Relaxed surfaces of IrOs2O6 (Pbcn)

Miller indices refer to the conventional cell with roughly a = 13.5 Å, b = 5.5 Å, c = 5.0 Å. A slab's termination, or an adsorbate's site, needn't be the most stable one. Unless it was free, the lattice is the bulk crystal's, which may come from another functional.

A (100) slab (8 Ir, 48 O and 16 Os atoms, net moment 3.2 μB), relaxed in r2SCAN:
72
Lattice="5.6283 0 0 0 10.4496 0 0 0 27.3515" pbc="T T F"
Ir 2.248 6.341 7.548
Ir 1.94 1.176 7.632
O 0.732 7.456 7.935
O 1.778 9.836 7.907
O 2.008 4.605 8.04
O 3.532 1.931 8.075
O 3.718 7.311 8.057
O 0.518 2.263 8.306
O 5.098 5.028 8.449
O 4.851 10.037 8.448
Os 0.674 9.043 9.233
Os 4.749 1.261 9.331
Os 0.829 3.966 9.332
Os 5.001 6.722 9.259
O 0.613 0.366 10.313
O 4.97 3.07 10.316
O 0.876 5.769 10.282
O 2.132 8.247 10.274
O 3.388 0.373 10.499
O 2.153 3.049 10.49
O 3.642 5.786 10.483
O 4.936 8.254 10.493
Os 1.944 1.308 11.49
Os 3.671 3.97 11.48
Os 2.159 6.658 11.503
Os 3.477 9.045 11.53
O 3.41 2.246 12.445
O 2.026 10.019 12.435
O 2.255 4.891 12.497
O 0.615 2.182 12.62
O 5.067 4.792 12.601
O 0.693 7.422 12.58
O 4.794 9.989 12.627
O 3.505 7.381 12.68
Ir 4.752 1.305 13.643
Ir 0.69 9.163 13.611
Ir 0.881 3.907 13.656
Ir 4.943 6.499 13.688
O 2.128 8.28 14.619
O 0.567 0.42 14.699
O 5.018 3.03 14.68
O 0.839 5.672 14.672
O 4.94 8.239 14.72
O 3.378 0.32 14.803
O 2.223 2.965 14.855
O 3.607 5.642 14.865
Os 1.962 1.242 15.819
Os 3.689 3.904 15.809
Os 2.156 6.616 15.769
Os 3.474 9.004 15.796
O 3.481 2.163 16.81
O 2.245 4.838 16.801
O 0.697 7.407 16.807
O 1.991 9.875 16.817
O 0.663 2.141 16.984
O 5.02 4.846 16.987
O 3.501 7.414 17.025
O 4.757 9.892 17.018
Os 4.804 1.246 17.967
Os 0.884 3.951 17.969
Os 0.632 8.939 18.041
Os 4.96 6.619 18.067
O 0.535 0.184 18.851
O 0.782 5.624 18.851
O 5.115 2.949 18.993
O 2.101 3.281 19.225
O 1.915 8.35 19.243
O 3.625 0.607 19.259
O 3.855 5.825 19.392
O 4.901 8.205 19.365
Ir 3.693 4.036 19.668
Ir 3.385 9.32 19.752
